Relaxed surfaces of TiC3Hf2 (P-3m1)

Miller indices refer to the conventional cell with roughly a = 3.2 Å, c = 7.8 Å. A slab's termination, or an adsorbate's site, needn't be the most stable one. Unless it was free, the lattice is the bulk crystal's, which may come from another functional.

A (01-12) slab (15 C, 10 Hf and 5 Ti atoms), relaxed in r2SCAN:
30
Lattice="3.218 0 0 0 9.6251 0 0 0 24.1814" pbc="T T F"
C 0 3.192 7.496
C 0 6.499 7.538
Hf 1.609 1.549 7.615
Hf 1.609 4.843 7.561
C 0 9.552 7.614
Ti 1.609 8.049 7.718
C 1.609 1.544 9.837
Hf 0 3.17 9.837
C 1.609 4.808 9.783
Hf 0 6.445 9.819
C 1.609 8.091 9.795
Ti 0 0.016 9.852
C 0 0.079 12.057
Ti 1.609 1.614 12.091
C 0 3.149 12.124
Hf 1.609 4.78 12.102
C 0 6.426 12.091
Hf 1.609 8.072 12.08
Hf 0 0.058 14.344
C 1.609 1.683 14.344
Ti 0 3.211 14.33
C 1.609 4.762 14.387
Hf 0 6.407 14.363
C 1.609 8.044 14.398
Ti 1.609 4.804 16.463
Hf 1.609 1.679 16.566
C 0 3.301 16.568
C 0 6.354 16.643
Hf 1.609 8.009 16.621
C 0 0.036 16.686
